Relaxed structures from a DFT study of one Ca atom on free-standing monolayer 1H-WS2 with two S vacancies, one in each face and as close as they can be

They can include metastable forms and reference structures, such as a clean host or a free molecule. Learned potentials proposed many of the starting structures, and made any amorphous part.

A slab (CaS52W27), relaxed in r2SCAN+rVV10:
80
Lattice="14.2655 8.2362 0 -14.2655 8.2362 0 0 0 17" pbc="T T F"
S -1.545 2.714 6.434
S 1.54 2.712 6.435
S -0.002 10.973 6.445
S -1.575 13.742 6.41
S 1.574 13.739 6.409
S -4.732 2.732 6.479
S 4.729 2.732 6.479
S -6.349 5.491 6.478
S -3.174 5.481 6.468
S -0.002 5.516 6.45
S 3.17 5.48 6.468
S 6.346 5.491 6.479
S 9.526 5.5 6.463
S -11.242 8.247 6.466
S -7.984 8.245 6.48
S -4.78 8.238 6.477
S -1.598 8.241 6.462
S 1.595 8.24 6.462
S 4.777 8.237 6.477
S 7.981 8.245 6.48
S 11.237 8.248 6.465
S -6.356 10.981 6.476
S -3.174 10.985 6.46
S 3.172 10.984 6.459
S 6.353 10.98 6.475
S 4.737 13.736 6.462
W 0.002 14.716 7.909
W -1.33 0.945 7.993
W 1.324 0.944 7.993
W -3.144 3.645 8.028
W 3.14 3.644 8.029
W -6.329 3.657 8.038
W -0.002 3.679 8.011
W 6.326 3.657 8.039
W -7.952 6.411 8.033
W -4.759 6.403 8.036
W -1.589 6.41 8.024
W 1.586 6.409 8.024
W 4.756 6.402 8.036
W 7.949 6.411 8.034
W -9.593 9.148 8.035
W 9.589 9.148 8.034
W -6.374 9.151 8.038
W -3.181 9.16 8.028
W -0.002 9.153 8.019
W 3.178 9.159 8.028
W 6.371 9.151 8.038
W -4.752 11.904 8.027
W -1.569 11.907 8.003
W 1.567 11.906 8.002
W 4.75 11.903 8.026
W -3.106 14.641 7.997
W 3.104 14.638 7.996
S -1.504 13.793 9.547
S 1.505 13.79 9.547
S -4.725 2.736 9.592
S -1.516 2.696 9.59
S 1.511 2.695 9.59
S 4.721 2.735 9.592
S -6.351 5.493 9.595
S -3.163 5.48 9.591
S -0.002 5.505 9.586
S 3.16 5.479 9.592
S 6.348 5.493 9.595
S -11.3 8.241 9.57
S -7.986 8.24 9.594
S -4.771 8.241 9.592
S -1.591 8.242 9.585
S 1.588 8.242 9.585
S 4.768 8.24 9.592
S 7.983 8.241 9.594
S 11.296 8.243 9.569
S -6.346 10.986 9.595
S -3.157 11 9.581
S -0.002 10.987 9.571
S 3.155 10.999 9.58
S 6.343 10.986 9.594
S -4.712 13.743 9.576
S 4.71 13.742 9.575
Ca 0.016 16.13 10.591

A slab (CaS52W27), relaxed in r2SCAN+rVV10:
80
Lattice="14.2655 8.2362 0 -14.2655 8.2362 0 0 0 17" pbc="T T F"
S -4.763 2.772 6.445
S -1.579 2.752 6.409
S -11.146 8.238 6.434
S 11.113 8.261 6.41
S 1.577 13.802 6.434
S 1.522 2.638 6.465
S 4.73 2.753 6.479
S -9.49 5.501 6.45
S -6.332 5.521 6.462
S -3.167 5.514 6.459
S -0.001 5.495 6.462
S 3.148 5.46 6.479
S 6.331 5.502 6.475
S 9.526 5.523 6.463
S 4.744 8.238 6.477
S -7.934 8.265 6.468
S -4.744 8.278 6.476
S -1.58 8.272 6.475
S 1.581 8.253 6.478
S 7.926 8.255 6.459
S -6.337 11.01 6.478
S -3.135 11.049 6.479
S 0 11.032 6.478
S 3.16 11.007 6.468
S 6.338 10.992 6.462
S -1.504 13.868 6.465
W -1.52 0.902 7.909
W -0.035 3.629 7.997
W 3.126 3.615 8.034
W -6.34 3.682 8.019
W -3.171 3.663 8.002
W 6.33 3.673 8.038
W -11.081 6.419 8.01
W -7.922 6.428 8.024
W -4.745 6.432 8.028
W -1.582 6.422 8.026
W 1.576 6.405 8.034
W 4.738 6.401 8.038
W 7.933 6.429 8.026
W 11.126 6.485 7.997
W -12.787 8.937 7.993
W -9.539 9.158 8.028
W -6.343 9.177 8.036
W -3.156 9.202 8.038
W 0.003 9.187 8.038
W 3.166 9.174 8.036
W 6.342 9.162 8.028
W 9.527 9.184 8.002
W -4.739 11.938 8.034
W 4.757 11.915 8.024
W -1.548 11.99 8.034
W 1.585 11.951 8.028
W 0.153 14.872 7.992
S -1.57 2.667 9.547
S 11.192 8.296 9.546
S 1.488 2.59 9.569
S 4.729 2.745 9.592
S -4.751 2.765 9.571
S -9.499 5.506 9.586
S -6.334 5.514 9.585
S -3.162 5.492 9.581
S -0.009 5.468 9.575
S 3.144 5.46 9.594
S 6.341 5.507 9.595
S 9.546 5.543 9.575
S -11.176 8.221 9.589
S 1.582 8.25 9.595
S 4.751 8.244 9.592
S -7.941 8.257 9.591
S -4.745 8.269 9.592
S -1.58 8.261 9.594
S 7.948 8.262 9.581
S -6.334 11.011 9.595
S 0.007 11.037 9.592
S 3.164 11.017 9.591
S 6.343 10.997 9.585
S -3.138 11.053 9.594
S 1.576 13.836 9.59
S -1.479 13.921 9.569
Ca -0.296 0.194 10.591

A slab (CaS52W27), relaxed in r2SCAN+rVV10:
80
Lattice="14.2655 8.2362 0 -14.2655 8.2362 0 0 0 17" pbc="T T F"
S -4.653 2.738 5.804
S 4.742 2.759 5.833
S 3.173 5.432 5.848
S -9.436 5.47 5.762
S -6.291 5.501 5.773
S -3.132 5.499 5.816
S 0.021 5.457 5.84
S -11.083 8.197 5.757
S 1.613 8.226 5.797
S 4.789 8.219 5.84
S -7.898 8.259 5.775
S -4.72 8.281 5.773
S -1.554 8.256 5.78
S 6.37 10.939 5.806
S -6.311 11.021 5.815
S 0.023 11.031 5.766
S 3.208 10.971 5.776
S -3.133 11.059 5.785
S 1.67 13.778 5.753
S -1.429 14.029 5.793
S 1.487 2.571 5.884
S 6.368 5.51 5.875
S 9.523 5.54 5.859
S 7.967 8.236 5.896
S -1.591 2.651 6
W -11.002 6.384 7.34
W -7.88 6.417 7.329
W -4.724 6.455 7.341
W -6.313 9.169 7.348
W -3.13 9.201 7.337
W 0.026 9.184 7.334
W 1.629 11.911 7.326
W 4.789 11.892 7.346
W -1.519 12.003 7.325
W 0.283 14.789 7.346
W -0.052 3.638 7.424
W 3.132 3.587 7.407
W -6.316 3.677 7.351
W -3.183 3.71 7.438
W -1.558 6.438 7.369
W 1.601 6.403 7.383
W 4.752 6.387 7.417
W -12.664 8.845 7.358
W -9.484 9.144 7.357
W 3.186 9.157 7.366
W 6.351 9.155 7.416
W -7.915 11.897 7.402
W -4.711 11.913 7.381
W -3.139 14.492 7.429
W 7.934 6.412 7.477
W 9.363 9.283 7.497
S 11.622 8.549 7.682
S 1.483 2.528 8.933
S -9.432 5.481 8.908
S -6.31 5.527 8.898
S 0.015 5.522 8.945
S -3.166 5.594 8.938
S -11.067 8.179 8.933
S -7.891 8.236 8.907
S -4.715 8.282 8.903
S -1.552 8.288 8.905
S 1.587 8.261 8.918
S -9.516 10.951 8.943
S -6.306 10.972 8.934
S -3.08 11.03 8.899
S 0.026 11.029 8.879
S 3.189 10.999 8.91
S 6.352 11.017 8.929
S 1.682 13.746 8.911
S -1.368 13.874 8.929
S -4.786 2.86 9.003
S 3.146 5.442 8.958
S 6.316 5.465 8.99
S 4.737 8.24 8.959
S -1.63 2.937 9.101
S -4.775 13.706 9.126
S 7.906 8.204 9.166
W 10.246 7.713 9.407
Ca -0.707 0.506 9.707
S 11.343 8.253 11.247
